Relaxed point defects in Y2Mg3N4 (P63/mmc)

Each is one defect in a periodic cell, named by the atoms that it adds and removes. Nearby atoms may have rearranged, and its site needn't be the most stable one. Unless it was free, the lattice is the bulk crystal's, which may come from another functional.

N in place of one Mg atom (Mg41N57Y28, charge -1, atomic moments summing to 1.4 μB), loosely relaxed in r2SCAN:
126
Lattice="1.7316 8.9975 0 8.6579 2.9992 0 3.4631 0 -23.3432" pbc="T T T"
N 5.189 8.986 -23.288
Y 6.946 2.017 -21.962
Y 5.19 4.897 -22.02
Y 8.639 5.029 -21.983
Y 10.405 7.993 -21.979
Y 6.941 8.077 -21.865
Y 12.093 11.073 -21.871
Y 12.108 4.906 -21.749
N 5.374 1.127 -20.599
N 6.92 4.014 -20.575
N 10.198 4.124 -20.599
N 5.192 6.662 -20.573
N 8.617 7.05 -20.537
N 12.09 6.971 -20.539
N 10.444 9.998 -20.534
N 5.17 7.829 -19.993
Mg 5.257 3.042 -19.581
Mg 8.611 3.036 -19.59
Mg 10.319 6.037 -19.596
Mg 11.981 8.868 -19.556
Mg 8.693 9.044 -19.596
Mg 7.072 5.871 -19.55
Mg 10.494 3.96 -17.75
Mg 5.087 0.951 -17.745
Mg 5.185 7.158 -17.695
N 5.201 2.979 -17.528
N 8.68 3.039 -17.534
Mg 3.467 3.984 -17.486
N 6.895 6.023 -17.534
N 10.371 5.996 -17.544
Mg 8.646 7.031 -17.482
N 8.643 9.036 -17.54
N 12.139 9.007 -17.541
Mg 10.391 10.031 -17.492
Mg 6.92 4.004 -17.404
N 5.19 9.04 -17.237
Mg 5.172 2.921 -15.464
Mg 8.742 3.037 -15.466
Mg 10.39 5.935 -15.478
Mg 3.513 6.041 -15.474
Mg 6.866 6.065 -15.463
Mg 8.59 9.048 -15.475
Mg 5.191 9.016 -15.325
N 3.461 3.995 -14.514
N 6.923 4.01 -14.53
N 8.64 7.016 -14.514
N 10.396 10.017 -14.511
N 10.378 4.017 -14.374
N 5.186 7 -14.387
N 6.931 10.011 -14.372
Y 6.932 2.018 -13.092
Y 5.196 5.002 -13.093
Y 8.652 5.014 -13.09
Y 10.389 8.007 -13.128
Y 3.458 2.018 -13.047
Y 6.933 8.009 -13.049
Y 12.118 11.004 -13.049
N 3.452 6 -11.652
N 8.667 9.005 -11.653
N 5.194 3.016 -11.637
N 8.647 3.007 -11.635
N 6.927 6.001 -11.639
N 10.381 6.018 -11.647
N 5.191 9.008 -11.623
Y 3.456 4.017 -10.254
Y 6.923 4.01 -10.252
Y 8.662 7.01 -10.253
Y 10.382 9.999 -10.252
Y 1.726 1.008 -10.237
Y 5.193 7.006 -10.241
Y 6.926 10.007 -10.238
N 3.463 2.01 -8.826
N 6.924 2.005 -8.822
N 5.191 5.01 -8.823
N 8.659 5.009 -8.821
N 3.462 8.005 -8.824
N 6.926 8.006 -8.829
N 10.388 8.006 -8.824
Mg 5.192 3.014 -7.888
Mg 8.654 3.004 -7.889
Mg 3.458 6.007 -7.886
Mg 6.925 6.012 -7.887
Mg 10.391 6.011 -7.887
Mg 5.197 9.006 -7.886
Mg 8.656 9 -7.884
Mg 3.463 2.008 -5.829
N 1.729 3.005 -5.828
N 5.194 3.009 -5.83
N 8.655 3.006 -5.829
Mg 5.192 5.008 -5.826
Mg 8.656 5.004 -5.842
N 3.46 6.009 -5.829
N 6.925 6.006 -5.828
Mg 3.462 8.008 -5.833
Mg 6.926 8.006 -5.808
Mg 10.388 8.004 -5.818
N 5.193 9.007 -5.828
N 8.657 9.005 -5.826
Mg 8.656 11.002 -5.836
Mg 1.726 3 -3.772
Mg 5.204 3.007 -3.773
Mg 8.653 3.002 -3.769
Mg 3.452 6.017 -3.772
Mg 6.922 6.002 -3.77
Mg 5.188 9.009 -3.768
Mg 8.665 9.005 -3.765
N 3.463 2.001 -2.834
N 1.731 5.001 -2.843
N 5.195 5.004 -2.84
N 8.657 4.996 -2.821
N 3.454 8.01 -2.83
N 6.923 8.005 -2.846
N 8.657 11.004 -2.825
Y 3.464 4.002 -1.453
Y 1.723 1.01 -1.396
Y 6.933 4.017 -1.395
Y 1.729 7.008 -1.38
Y 5.176 7.015 -1.421
Y 8.642 6.976 -1.41
Y 6.939 10.006 -1.419
N 1.75 3 -0.049
N 5.231 3.008 -0.031
N 3.428 6.003 -0.046
N 6.9 6.026 -0.041
N 5.185 8.994 -0.004
N 8.647 8.986 -0.023

N in place of one Mg atom (Mg41N57Y28, charge -3), loosely relaxed in r2SCAN:
126
Lattice="1.7316 8.9975 0 8.6579 2.9992 0 3.4631 0 -23.3432" pbc="T T T"
N 13.841 11.97 -23.31
Y 6.933 1.989 -21.953
Y 5.192 4.892 -22.022
Y 8.643 4.979 -21.965
Y 10.383 7.975 -21.962
Y 6.82 7.991 -21.756
Y 12.181 10.99 -21.782
Y 12.101 4.853 -21.657
N 5.191 6.578 -20.747
N 6.953 3.989 -20.564
N 5.389 1.185 -20.516
N 10.187 4.183 -20.505
N 12.075 6.946 -20.51
N 8.609 7.064 -20.506
N 10.445 9.982 -20.513
N 5.165 7.804 -20.057
Mg 8.613 3.041 -19.608
Mg 5.278 3.077 -19.596
Mg 6.965 5.902 -19.607
Mg 10.294 6.076 -19.602
Mg 12.105 8.915 -19.622
Mg 8.69 9.052 -19.615
Mg 10.506 3.987 -17.853
Mg 5.183 7.301 -17.889
Mg 5.077 0.984 -17.839
Mg 3.464 4.017 -17.576
N 6.866 6.057 -17.566
Mg 8.623 7.049 -17.569
N 12.17 9.042 -17.577
N 8.64 9.057 -17.552
Mg 10.407 10.031 -17.589
N 5.208 3.016 -17.537
N 8.687 3.049 -17.545
Mg 6.932 4.038 -17.456
N 10.361 6.031 -17.549
N 5.192 9.124 -17.215
Mg 5.161 2.93 -15.493
Mg 8.758 3.041 -15.497
Mg 10.396 5.944 -15.512
Mg 3.542 6.077 -15.527
Mg 6.839 6.108 -15.509
Mg 8.589 9.064 -15.508
Mg 5.192 9.04 -15.329
N 3.464 4.005 -14.492
N 6.923 4.026 -14.514
N 8.634 7.032 -14.494
N 10.402 10.032 -14.492
N 10.375 4.029 -14.355
N 5.187 7.018 -14.373
N 6.936 10.025 -14.354
Y 6.935 2.032 -13.099
Y 5.199 5.013 -13.102
Y 8.648 5.03 -13.106
Y 6.939 8.022 -13.051
Y 10.394 8.021 -13.144
Y 3.458 2.031 -13.046
Y 12.118 11.016 -13.049
N 5.192 3.025 -11.631
N 8.646 3.012 -11.627
N 3.452 6.009 -11.647
N 6.927 6.008 -11.632
N 10.384 6.025 -11.641
N 5.193 9.015 -11.614
N 8.667 9.012 -11.645
Y 3.458 4.024 -10.253
Y 6.922 4.014 -10.252
Y 8.665 7.013 -10.253
Y 1.726 1.013 -10.236
Y 5.193 7.01 -10.237
Y 6.929 10.013 -10.235
Y 10.382 10.004 -10.25
N 3.463 2.011 -8.833
N 6.924 2.006 -8.823
N 5.191 5.012 -8.828
N 8.659 5.01 -8.826
N 3.463 8.007 -8.826
N 6.926 8.007 -8.835
N 10.388 8.006 -8.829
Mg 5.188 3.012 -7.869
Mg 8.654 3.004 -7.872
Mg 3.457 6.002 -7.867
Mg 6.924 6.011 -7.867
Mg 10.394 6.009 -7.867
Mg 5.2 9.007 -7.866
Mg 8.656 8.994 -7.865
N 1.729 2.994 -5.816
N 5.196 2.997 -5.819
N 8.655 2.996 -5.818
Mg 5.192 4.997 -5.754
Mg 8.654 4.995 -5.777
N 3.46 5.998 -5.817
N 6.925 5.996 -5.817
Mg 3.461 7.997 -5.777
N 5.192 8.996 -5.816
N 8.657 8.994 -5.815
Mg 8.657 10.991 -5.781
Mg 3.464 1.997 -5.747
Mg 6.924 7.995 -5.731
Mg 10.388 7.992 -5.744
Mg 1.723 2.975 -3.738
Mg 5.21 2.989 -3.741
Mg 8.653 2.99 -3.737
Mg 3.457 5.999 -3.74
Mg 6.919 5.984 -3.736
Mg 5.187 8.99 -3.734
Mg 8.658 8.988 -3.734
N 3.464 1.981 -2.877
N 1.727 4.981 -2.88
N 5.195 4.984 -2.876
N 3.451 7.986 -2.851
N 6.919 7.983 -2.887
N 8.652 4.975 -2.848
N 8.661 10.986 -2.845
Y 3.468 3.984 -1.432
Y 1.728 6.982 -1.362
Y 5.165 7.004 -1.376
Y 8.646 6.952 -1.374
Y 6.949 9.988 -1.377
Y 1.721 0.979 -1.347
Y 6.939 3.99 -1.348
N 1.757 2.941 -0.09
N 5.214 3.017 -0.05
N 3.446 5.964 -0.099
N 8.624 8.933 -0.074
N 6.888 6.005 -0.043
N 5.217 8.999 -0.031

N in place of one Mg atom (Mg41N57Y28, charge +2, atomic moments summing to 0.7 μB), relaxed in r2SCAN:
126
Lattice="1.7316 8.9975 0 8.6579 2.9992 0 3.4631 0 -23.3432" pbc="T T T"
Y 6.93 1.998 -21.911
Y 5.194 4.996 -21.922
Y 8.661 4.992 -21.923
Y 12.123 4.997 -21.923
Y 6.93 7.989 -21.923
Y 10.39 7.994 -21.924
Y 12.126 10.998 -21.922
N 5.192 0.995 -20.54
N 6.924 3.993 -20.537
N 10.388 3.996 -20.537
N 5.191 6.993 -20.534
N 8.657 6.99 -20.538
N 12.116 6.992 -20.539
N 10.386 9.991 -20.539
Mg 5.19 2.994 -19.566
Mg 8.66 2.994 -19.566
Mg 6.926 5.991 -19.567
Mg 10.388 5.992 -19.564
Mg 5.195 8.992 -19.567
Mg 8.658 8.988 -19.566
Mg 12.117 8.992 -19.566
Mg 5.193 0.994 -17.508
N 5.193 2.993 -17.509
N 8.657 2.993 -17.509
Mg 3.461 3.993 -17.508
Mg 6.925 3.993 -17.509
Mg 10.388 3.993 -17.508
N 6.924 5.991 -17.51
N 10.388 5.992 -17.507
Mg 5.192 6.992 -17.514
Mg 8.655 6.992 -17.509
N 5.193 8.991 -17.509
N 8.656 8.991 -17.509
N 12.119 8.991 -17.509
Mg 10.387 9.991 -17.504
Mg 5.197 2.995 -15.451
Mg 8.658 2.993 -15.452
Mg 3.463 5.991 -15.451
Mg 6.923 5.992 -15.453
Mg 10.387 5.993 -15.451
Mg 5.194 8.987 -15.452
Mg 8.656 8.992 -15.451
N 3.463 3.993 -14.478
N 6.926 3.996 -14.48
N 10.385 3.994 -14.479
N 5.193 6.99 -14.479
N 8.652 6.992 -14.482
N 6.923 9.99 -14.48
N 10.388 9.991 -14.482
Y 3.466 1.994 -13.108
Y 6.932 2 -13.096
Y 5.203 4.995 -13.094
Y 8.661 5 -13.094
Y 6.93 7.991 -13.095
Y 10.384 7.992 -13.094
Y 12.127 10.99 -13.094
N 5.205 3.002 -11.656
N 10.376 5.998 -11.653
N 5.197 8.975 -11.655
N 8.644 2.985 -11.633
N 3.459 6.004 -11.636
N 6.924 5.993 -11.617
N 8.667 8.989 -11.634
Y 1.726 0.992 -10.295
Y 3.466 4.005 -10.292
Y 6.915 3.997 -10.253
Y 5.201 7.003 -10.253
Y 8.666 6.984 -10.255
Y 6.934 9.99 -10.293
Y 10.393 9.992 -10.256
N 3.465 1.995 -8.96
N 6.893 1.98 -8.771
N 5.195 4.963 -8.763
N 8.685 5.008 -8.767
N 3.471 8.032 -8.769
N 6.902 8.007 -8.765
N 10.42 7.97 -8.772
Mg 1.846 2.937 -7.973
Mg 5.09 2.926 -7.975
Mg 5.191 9.122 -7.975
Mg 8.603 2.997 -7.905
Mg 3.493 6.045 -7.905
Mg 6.927 5.994 -7.895
Mg 8.686 8.943 -7.906
N 3.467 1.996 -5.837
N 2.217 2.742 -5.837
N 4.727 2.701 -5.838
N 8.53 3 -5.838
Mg 1.874 4.985 -5.837
Mg 5.157 4.971 -5.839
Mg 8.698 4.976 -5.838
N 6.924 5.993 -5.838
N 3.53 6.107 -5.837
Mg 6.926 8.035 -5.838
Mg 3.401 8.119 -5.836
N 8.719 8.876 -5.838
N 5.177 9.551 -5.837
Mg 8.584 10.874 -5.837
Mg 8.602 2.997 -3.77
Mg 3.492 6.045 -3.77
Mg 6.925 5.994 -3.78
Mg 8.685 8.943 -3.77
Mg 1.845 2.938 -3.701
Mg 5.089 2.927 -3.7
Mg 5.19 9.123 -3.7
N 1.76 4.971 -2.901
N 5.194 4.963 -2.91
N 8.684 5.008 -2.91
N 3.47 8.032 -2.906
N 6.901 8.008 -2.912
N 8.623 10.978 -2.904
N 3.464 1.995 -2.714
Y 1.723 0.993 -1.381
Y 3.465 4.004 -1.381
Y 6.917 4 -1.422
Y 1.733 6.995 -1.418
Y 5.203 7.006 -1.422
Y 8.662 6.983 -1.422
Y 6.933 9.987 -1.38
N 6.922 5.993 -0.053
N 1.715 3.001 -0.021
N 5.207 3.001 -0.021
N 3.46 6.006 -0.042
N 5.192 8.977 -0.019
N 8.669 8.987 -0.04
N 10.376 11.983 -0.042

N in place of one Mg atom (Mg41N57Y28, charge -2, atomic moments summing to 0.7 μB), loosely relaxed in r2SCAN:
126
Lattice="1.7316 8.9975 0 8.6579 2.9992 0 3.4631 0 -23.3432" pbc="T T T"
N 5.186 8.981 -23.305
Y 6.944 2.007 -21.961
Y 5.184 4.897 -22.018
Y 8.65 4.992 -21.977
Y 10.395 7.98 -21.972
Y 6.916 8.049 -21.85
Y 12.172 11.01 -21.812
Y 12.097 4.88 -21.713
N 5.182 6.619 -20.68
N 5.372 1.129 -20.575
N 6.943 3.982 -20.57
N 10.196 4.176 -20.538
N 12.092 6.964 -20.529
N 8.608 7.061 -20.523
N 10.45 9.988 -20.518
N 5.144 7.789 -20.013
Mg 5.265 3.046 -19.59
Mg 8.622 3.043 -19.6
Mg 6.999 5.889 -19.589
Mg 10.304 6.062 -19.598
Mg 12.028 8.876 -19.583
Mg 8.686 9.044 -19.605
Mg 5.083 0.965 -17.765
Mg 10.505 3.982 -17.806
Mg 5.195 7.241 -17.803
N 6.88 6.041 -17.554
N 12.16 9.03 -17.561
N 5.208 2.995 -17.533
N 8.687 3.049 -17.54
Mg 3.471 4.002 -17.517
N 10.368 6.022 -17.545
Mg 8.633 7.04 -17.526
N 8.644 9.049 -17.544
Mg 10.402 10.036 -17.541
Mg 6.929 4.023 -17.44
N 5.186 9.088 -17.213
Mg 5.173 2.929 -15.476
Mg 8.753 3.043 -15.482
Mg 10.393 5.942 -15.494
Mg 3.531 6.068 -15.501
Mg 6.851 6.088 -15.489
Mg 8.596 9.056 -15.488
Mg 5.188 9.033 -15.32
N 3.465 4.003 -14.506
N 6.925 4.022 -14.52
N 8.637 7.025 -14.503
N 10.402 10.027 -14.501
N 10.376 4.026 -14.357
N 5.187 7.012 -14.375
N 6.936 10.021 -14.36
Y 6.935 2.027 -13.094
Y 5.198 5.01 -13.096
Y 8.652 5.025 -13.097
Y 10.394 8.015 -13.136
Y 3.458 2.027 -13.044
Y 6.937 8.019 -13.048
Y 12.118 11.014 -13.045
N 5.193 3.022 -11.632
N 8.645 3.01 -11.629
N 3.451 6.006 -11.649
N 6.928 6.006 -11.634
N 10.384 6.025 -11.642
N 5.193 9.014 -11.616
N 8.669 9.01 -11.648
Y 3.458 4.024 -10.252
Y 6.922 4.014 -10.25
Y 8.663 7.012 -10.251
Y 1.725 1.012 -10.235
Y 5.194 7.008 -10.238
Y 6.929 10.012 -10.235
Y 10.382 10.004 -10.249
N 3.462 2.011 -8.829
N 6.923 2.006 -8.819
N 5.191 5.012 -8.823
N 8.659 5.01 -8.821
N 3.462 8.007 -8.824
N 6.925 8.007 -8.832
N 10.387 8.007 -8.825
Mg 5.188 3.013 -7.879
Mg 8.654 3.004 -7.881
Mg 3.456 6.005 -7.877
Mg 6.924 6.012 -7.875
Mg 10.391 6.011 -7.877
Mg 5.199 9.007 -7.876
Mg 8.654 8.996 -7.875
Mg 3.461 2.002 -5.792
N 1.727 3 -5.822
N 5.193 3.002 -5.823
N 8.653 3 -5.823
Mg 5.19 5.002 -5.796
Mg 8.654 4.998 -5.81
N 3.458 6.004 -5.823
N 6.924 6 -5.821
Mg 3.461 8.002 -5.806
Mg 6.922 7.999 -5.769
Mg 10.386 7.999 -5.786
N 5.191 9.002 -5.822
N 8.654 8.999 -5.819
Mg 8.654 10.996 -5.814
Mg 1.72 2.989 -3.756
Mg 5.205 2.995 -3.756
Mg 8.651 2.992 -3.753
Mg 3.453 6.006 -3.757
Mg 6.921 5.989 -3.752
Mg 5.187 9 -3.751
Mg 8.658 8.995 -3.748
N 3.457 1.991 -2.855
N 1.728 4.99 -2.861
N 5.191 4.992 -2.857
N 6.915 7.99 -2.87
N 8.652 4.979 -2.834
N 3.45 7.995 -2.838
N 8.655 10.993 -2.831
Y 1.729 1.002 -1.379
Y 3.469 3.989 -1.442
Y 6.931 3.998 -1.368
Y 1.728 6.988 -1.375
Y 5.178 6.999 -1.408
Y 8.648 6.968 -1.392
Y 6.948 9.998 -1.393
N 1.756 2.971 -0.075
N 3.436 5.997 -0.058
N 8.62 8.951 -0.066
N 5.212 3.009 -0.043
N 6.9 6.01 -0.041
N 5.19 8.978 -0.012

Y in place of one N atom (Mg42N55Y29, charge +2), loosely relaxed in r2SCAN:
126
Lattice="1.7316 8.9975 0 8.6579 2.9992 0 3.4631 0 -23.3432" pbc="T T T"
N 5.235 3.023 -23.309
N 8.557 3.036 -23.288
N 6.91 5.981 -23.285
N 10.314 6.022 -23.282
N 12.112 8.847 -23.286
N 8.758 9.045 -23.292
Y 10.394 7.996 -21.881
Y 6.954 2.009 -21.842
Y 5.18 4.951 -21.816
Y 8.616 5.008 -21.791
Y 12.122 5.053 -21.817
Y 6.978 7.966 -21.805
Y 12.072 10.962 -21.833
N 5.172 0.991 -20.519
N 10.393 3.99 -20.507
N 5.19 7.01 -20.514
N 8.635 6.998 -20.477
N 12.122 6.974 -20.457
N 10.399 10.003 -20.475
N 6.922 3.994 -20.434
Mg 5.202 2.974 -19.478
Mg 8.664 2.992 -19.482
Mg 6.895 5.995 -19.476
Mg 10.389 5.995 -19.488
Mg 5.185 8.994 -19.508
Mg 8.664 9 -19.491
Mg 12.113 8.997 -19.492
N 5.195 2.988 -17.456
N 8.66 2.996 -17.457
N 6.918 5.997 -17.455
N 10.383 5.997 -17.462
N 5.191 8.995 -17.469
N 8.658 8.995 -17.463
N 12.12 8.991 -17.463
Mg 5.191 0.99 -17.399
Mg 3.463 3.991 -17.426
Mg 6.926 3.995 -17.43
Mg 10.389 3.998 -17.41
Mg 5.187 6.999 -17.4
Mg 8.65 6.996 -17.417
Mg 10.391 9.996 -17.409
Mg 5.196 3 -15.409
Mg 8.655 2.999 -15.408
Mg 3.459 5.989 -15.409
Mg 6.925 5.993 -15.407
Mg 10.387 5.999 -15.409
Mg 5.191 8.996 -15.408
Mg 8.659 8.993 -15.407
N 3.462 3.997 -14.487
N 6.924 3.998 -14.485
N 10.387 3.999 -14.492
N 5.191 6.997 -14.493
N 8.655 6.996 -14.489
N 6.924 9.995 -14.493
N 10.387 9.995 -14.49
Y 3.465 1.997 -13.087
Y 6.927 2.001 -13.084
Y 5.197 5.002 -13.083
Y 8.66 4.997 -13.082
Y 6.927 7.998 -13.081
Y 10.389 7.995 -13.084
Y 12.124 10.998 -13.084
N 5.194 3.001 -11.672
N 8.658 2.997 -11.662
N 3.461 6.001 -11.672
N 6.927 5.999 -11.666
N 10.39 5.995 -11.669
N 5.193 8.997 -11.667
N 8.66 8.997 -11.67
Y 1.74 1.005 -10.283
Y 3.464 4.002 -10.285
Y 6.916 4.005 -10.285
Y 5.19 7.004 -10.269
Y 8.658 6.994 -10.269
Y 6.936 10.002 -10.274
Y 10.389 9.987 -10.284
N 3.471 2.009 -8.862
N 10.398 7.995 -8.852
N 6.919 1.992 -8.848
N 5.19 5 -8.849
N 8.656 5.014 -8.837
N 3.48 7.995 -8.829
N 6.929 8 -8.838
Mg 8.654 2.999 -8.034
Mg 1.765 3.009 -7.948
Mg 5.181 3.016 -7.944
Mg 3.458 5.974 -7.945
Mg 6.894 6.006 -7.946
Mg 5.225 9.036 -7.946
Mg 8.67 8.975 -7.948
Mg 8.655 5.022 -6.072
Mg 3.49 8.001 -6.082
N 8.665 3.003 -6.048
Mg 6.931 7.996 -5.954
Mg 8.649 10.981 -6.031
Mg 3.472 2.013 -5.891
N 1.732 2.998 -5.877
N 5.206 3.011 -5.872
Mg 5.189 5.008 -5.915
N 3.457 6.014 -5.855
N 6.922 5.999 -5.862
Mg 10.391 7.997 -5.921
N 5.204 9.008 -5.864
N 8.66 8.99 -5.875
Mg 8.652 3.023 -4.141
Mg 1.696 3.002 -3.842
Mg 5.237 3.004 -3.833
Mg 3.454 6.016 -3.813
Mg 6.924 6.029 -3.817
Mg 5.274 9.005 -3.826
Mg 8.645 8.968 -3.832
N 3.549 2.053 -2.868
N 8.659 4.932 -2.858
N 8.736 11.018 -2.923
N 1.691 4.917 -2.836
N 5.134 5.062 -2.808
N 6.934 8.004 -2.791
N 3.438 8.051 -2.742
Y 8.631 3.017 -1.713
Y 2.199 1.205 -1.368
Y 3.449 3.998 -1.381
Y 8.591 6.864 -1.355
Y 5.136 7.118 -1.377
Y 7.116 10.021 -1.354
Y 6.49 4.235 -1.261
Y 1.708 6.518 -1.286

Y in place of one N atom (Mg42N55Y29, charge +6), loosely relaxed in r2SCAN:
126
Lattice="1.7316 8.9975 0 8.6579 2.9992 0 3.4631 0 -23.3432" pbc="T T T"
Y 6.931 2.002 -21.933
Y 5.203 5.004 -21.923
Y 8.661 4.997 -21.908
Y 12.131 5.002 -21.906
Y 6.927 8.003 -21.923
Y 10.391 8.005 -21.906
Y 12.126 10.997 -21.922
N 5.194 1 -20.57
N 6.925 3.998 -20.573
N 10.387 3.997 -20.567
N 5.194 6.998 -20.574
N 8.654 6.998 -20.568
N 12.122 6.999 -20.567
N 10.386 9.997 -20.569
Mg 5.201 3 -19.602
Mg 8.655 2.994 -19.604
Mg 6.924 6 -19.601
Mg 10.39 5.997 -19.602
Mg 5.195 8.993 -19.603
Mg 8.652 8.998 -19.604
Mg 12.128 9 -19.604
Mg 5.194 1 -17.594
N 5.192 2.998 -17.555
N 8.655 2.996 -17.558
Mg 3.462 4 -17.598
Mg 6.923 3.997 -17.589
Mg 10.386 3.997 -17.598
N 6.926 5.997 -17.555
N 10.391 5.995 -17.556
Mg 5.194 7.002 -17.583
Mg 8.661 6.996 -17.592
N 5.194 8.999 -17.555
N 8.657 8.995 -17.558
N 12.122 8.998 -17.558
Mg 10.388 9.995 -17.604
Mg 5.179 2.987 -15.528
Mg 8.661 2.997 -15.535
Mg 3.461 5.994 -15.535
Mg 6.929 5.998 -15.534
Mg 10.407 5.989 -15.529
Mg 5.192 9.018 -15.528
Mg 8.657 8.998 -15.534
N 3.457 4.001 -14.498
N 6.925 3.995 -14.499
N 10.384 3.993 -14.504
N 5.189 7.001 -14.502
N 8.66 6.998 -14.499
N 6.929 10 -14.502
N 10.388 9.995 -14.491
Y 6.922 1.994 -13.207
Y 5.205 5.007 -13.206
Y 8.657 5.005 -13.204
Y 6.926 7.992 -13.207
Y 10.401 7.999 -13.206
Y 12.121 11.01 -13.204
Y 3.466 1.998 -13.133
N 8.672 3.004 -11.661
N 3.447 5.974 -11.666
N 6.923 5.996 -11.689
N 8.634 9.011 -11.662
N 5.168 2.983 -11.644
N 10.409 5.988 -11.638
N 5.185 9.017 -11.638
Y 10.269 3.932 -10.409
Y 6.884 3.998 -10.392
Y 3.468 4.136 -10.406
Y 5.21 7.031 -10.397
Y 8.681 6.968 -10.396
Y 7.044 9.939 -10.406
Y 10.388 9.997 -10.305
N 6.928 2.007 -8.869
N 3.465 7.983 -8.874
N 10.378 7.997 -8.873
N 5.202 4.97 -8.814
N 8.665 5.014 -8.819
N 6.892 8.002 -8.827
Mg 8.788 2.98 -7.874
Mg 3.385 5.902 -7.877
Mg 6.925 6.006 -7.95
Mg 8.611 9.108 -7.875
Mg 6.015 3.409 -7.679
Mg 9.661 6.474 -7.702
Mg 5.134 8.108 -7.691
Y 3.5 2.003 -7.264
N 1.892 2.929 -5.914
N 5.061 2.904 -5.9
N 6.922 5.994 -5.89
N 5.185 9.172 -5.91
N 8.556 3 -5.831
N 3.509 6.092 -5.831
N 8.707 8.908 -5.831
Mg 5.158 5.03 -5.667
Mg 8.65 4.958 -5.676
Mg 6.968 8.007 -5.67
Mg 1.831 5.044 -5.591
Mg 3.373 8.065 -5.575
Mg 8.652 10.882 -5.573
Mg 3.454 2 -4.854
Mg 8.616 3.021 -3.709
Mg 3.494 6.027 -3.71
Mg 6.925 5.997 -3.728
Mg 8.664 8.95 -3.709
Mg 1.563 3.086 -3.638
Mg 5.348 3.101 -3.64
Mg 5.208 8.815 -3.636
N 3.444 8.006 -2.954
N 8.661 10.976 -2.955
N 3.461 1.997 -2.901
N 1.745 5.011 -2.946
N 5.207 5.019 -2.925
N 8.63 5.002 -2.924
N 6.937 7.97 -2.925
Y 1.732 0.998 -1.386
Y 3.462 4.008 -1.387
Y 1.734 7.001 -1.409
Y 6.936 9.999 -1.386
Y 6.95 4.02 -1.346
Y 5.204 6.973 -1.348
Y 8.635 7.012 -1.345
N 1.725 3 -0.078
N 5.195 2.999 -0.079
N 8.657 2.997 -0.078
N 3.459 5.997 -0.078
N 6.923 5.997 -0.056
N 5.191 8.992 -0.079
N 8.653 9 -0.075

Y in place of one N atom (Mg42N55Y29, charge +3, atomic moments summing to 0.7 μB), loosely relaxed in r2SCAN:
126
Lattice="1.7316 8.9975 0 8.6579 2.9992 0 3.4631 0 -23.3432" pbc="T T T"
N 5.244 3.017 -23.307
N 8.598 3.022 -23.302
N 6.925 5.964 -23.293
N 10.333 6.023 -23.3
N 12.116 8.875 -23.292
N 8.755 9.041 -23.295
Y 10.399 7.993 -21.861
Y 6.965 2.013 -21.809
Y 5.197 4.957 -21.791
Y 8.635 5.004 -21.793
Y 12.127 5.047 -21.804
Y 6.981 7.969 -21.795
Y 12.081 10.968 -21.824
N 5.187 0.99 -20.525
N 6.932 3.996 -20.453
N 10.406 3.988 -20.52
N 5.202 7.006 -20.524
N 8.649 7.001 -20.494
N 12.128 6.971 -20.485
N 10.413 10.003 -20.491
Mg 5.207 2.975 -19.459
Mg 8.675 2.998 -19.465
Mg 6.913 5.996 -19.46
Mg 10.393 5.993 -19.472
Mg 5.193 8.991 -19.489
Mg 8.671 8.998 -19.47
Mg 12.119 8.997 -19.474
N 8.664 2.998 -17.45
N 10.389 5.997 -17.456
N 5.196 8.993 -17.461
N 8.662 8.995 -17.455
N 12.123 8.991 -17.456
Mg 5.195 0.99 -17.37
N 5.198 2.989 -17.448
Mg 3.467 3.993 -17.384
Mg 6.929 3.995 -17.392
Mg 10.395 3.998 -17.374
N 6.924 5.997 -17.448
Mg 5.193 6.998 -17.372
Mg 8.656 6.996 -17.378
Mg 10.393 9.997 -17.373
Mg 5.198 2.998 -15.397
Mg 8.657 3 -15.398
Mg 3.462 5.992 -15.398
Mg 6.927 5.994 -15.396
Mg 10.389 5.997 -15.398
Mg 5.194 8.994 -15.398
Mg 8.659 8.995 -15.396
N 3.462 3.997 -14.492
N 6.926 3.998 -14.488
N 10.388 3.998 -14.494
N 5.192 6.997 -14.493
N 8.656 6.997 -14.491
N 6.925 9.995 -14.494
N 10.388 9.996 -14.493
Y 3.466 1.997 -13.085
Y 6.927 2.001 -13.08
Y 5.197 5.001 -13.082
Y 8.66 4.998 -13.08
Y 6.928 7.998 -13.077
Y 10.389 7.995 -13.083
Y 12.124 10.999 -13.083
N 5.195 3.001 -11.667
N 8.655 2.999 -11.657
N 3.458 6.001 -11.67
N 6.926 5.997 -11.664
N 10.388 5.995 -11.667
N 5.192 8.999 -11.665
N 8.658 8.998 -11.666
Y 1.741 1.006 -10.286
Y 3.461 4.004 -10.29
Y 6.913 4.006 -10.287
Y 5.187 7.005 -10.274
Y 8.655 6.993 -10.274
Y 6.933 10.001 -10.272
Y 10.387 9.986 -10.287
N 3.466 2.008 -8.85
N 6.911 1.989 -8.827
N 5.184 5.002 -8.845
N 8.653 5.019 -8.822
N 3.478 7.995 -8.831
N 6.923 7.999 -8.832
N 10.396 7.994 -8.848
Mg 8.657 2.999 -8.056
Mg 1.766 3.015 -7.962
Mg 5.167 3.026 -7.96
Mg 3.454 5.98 -7.953
Mg 6.882 6.011 -7.959
Mg 5.215 9.027 -7.955
Mg 8.668 8.959 -7.962
N 8.647 3.008 -6.076
Mg 8.651 5.03 -6.141
Mg 3.475 8.006 -6.091
Mg 8.634 10.976 -6.126
Mg 6.925 8 -5.985
Mg 3.465 2.007 -5.943
N 1.727 2.995 -5.878
N 5.199 3.009 -5.881
Mg 5.184 5.008 -5.945
N 3.452 6.016 -5.861
N 6.919 6 -5.869
Mg 10.389 7.995 -5.943
N 5.195 9.005 -5.867
N 8.658 8.992 -5.881
Mg 8.556 3.048 -4.192
Mg 1.704 2.993 -3.851
Mg 5.21 2.988 -3.857
Mg 3.449 6.025 -3.83
Mg 6.905 6.05 -3.839
Mg 5.257 9.006 -3.838
Mg 8.644 8.968 -3.849
N 8.716 11.033 -2.867
N 3.546 2.041 -2.834
N 1.699 4.916 -2.826
N 8.63 4.933 -2.802
N 5.123 5.07 -2.802
N 3.438 8.046 -2.755
N 6.933 8.005 -2.783
Y 8.67 2.997 -1.776
Y 3.455 4.005 -1.383
Y 8.581 6.864 -1.363
Y 5.134 7.118 -1.371
Y 7.101 10.002 -1.365
Y 2.208 1.218 -1.314
Y 6.488 4.245 -1.3
Y 1.708 6.485 -1.266
